Relaxed structures: P63/mmc Ti2GaN(0001) on P63/mmc Ru(0001)

3 cells of Ti2GaN(0001) on 4 of Ru(0001), with [01-10] along [11-20]; the film is strained by +4.1% and +4.1% in the plane and −2.3% along its normal. The learned potential PET-MAD placed the film on the substrate, for up to three pairs of terminations. DFT then relaxed up to 6 Å on each side of the interface, with the rest of the substrate held and the rest of the film rigid, and the same atoms of each slab alone.

The interface (6 Ga, 6 N, 24 Ru and 12 Ti atoms), relaxed in r2SCAN+rVV10:
48
Lattice="5.3983 0 0 -2.6992 4.6751 0 0 0 38.4" pbc="T T F"
Ru 0.001 1.557 7.428
Ru 2.7 1.557 7.428
Ru -1.349 3.895 7.428
Ru 1.35 3.895 7.428
Ru 1.35 0.779 9.48
Ru 4.049 0.779 9.48
Ru 0 3.117 9.48
Ru 2.699 3.117 9.48
Ru -0.001 1.557 11.632
Ru 2.699 1.557 11.632
Ru -1.35 3.895 11.632
Ru 1.349 3.895 11.632
Ru 1.341 0.784 13.775
Ru 4.045 0.785 13.763
Ru -0.013 3.127 13.762
Ru 2.69 3.12 13.76
Ru 0 1.578 15.864
Ru 2.701 1.554 15.865
Ru -1.369 3.891 15.867
Ru 1.345 3.902 15.872
Ru 1.337 0.778 18
Ru 4.111 0.769 17.991
Ru 2.623 3.063 17.994
Ru -0.021 3.205 17.997
Ti 3.065 0.771 20.218
Ti 0.465 2.258 20.217
Ti -2.218 3.936 20.218
N 4.907 0.758 21.365
N 2.247 2.353 21.367
N -0.443 3.858 21.367
Ti 1.337 3.884 22.449
Ti 1.339 0.767 22.465
Ti 4.038 2.324 22.453
Ga 3.14 0.768 24.572
Ga 0.441 2.326 24.572
Ga 3.14 3.884 24.572
Ti 1.336 0.765 26.675
Ti 4.035 2.324 26.675
Ti 1.336 3.882 26.675
N 4.936 0.765 27.78
N 2.237 2.324 27.78
N -0.462 3.882 27.78
Ti 3.139 0.763 28.886
Ti 0.439 2.321 28.886
Ti 3.139 3.88 28.886
Ga 1.349 0.761 31.007
Ga 4.048 2.319 31.007
Ga 1.349 3.877 31.007

The strained slab of P63/mmc Ti2GaN(0001) alone (6 Ga, 6 N and 12 Ti atoms), relaxed in r2SCAN+rVV10:
24
Lattice="5.3983 0 0 -2.6992 4.6751 0 0 0 24" pbc="T T F"
Ti 3.152 0.78 6.619
Ti 0.453 2.338 6.619
Ti -2.245 3.897 6.619
N -0.447 0.78 7.691
N 2.252 2.339 7.691
N -0.447 3.897 7.691
Ti 1.352 0.78 8.803
Ti -1.347 2.338 8.802
Ti 1.352 3.897 8.802
Ga 3.155 0.785 10.923
Ga 0.456 2.343 10.923
Ga -2.243 3.902 10.923
Ti 1.35 0.782 13.026
Ti -1.349 2.341 13.026
Ti 1.35 3.899 13.026
N -0.447 0.782 14.13
N 2.252 2.341 14.13
N -0.447 3.899 14.13
Ti 3.154 0.78 15.236
Ti 0.454 2.339 15.236
Ti -2.245 3.897 15.236
Ga 1.363 0.778 17.358
Ga -1.336 2.336 17.358
Ga 1.363 3.894 17.358
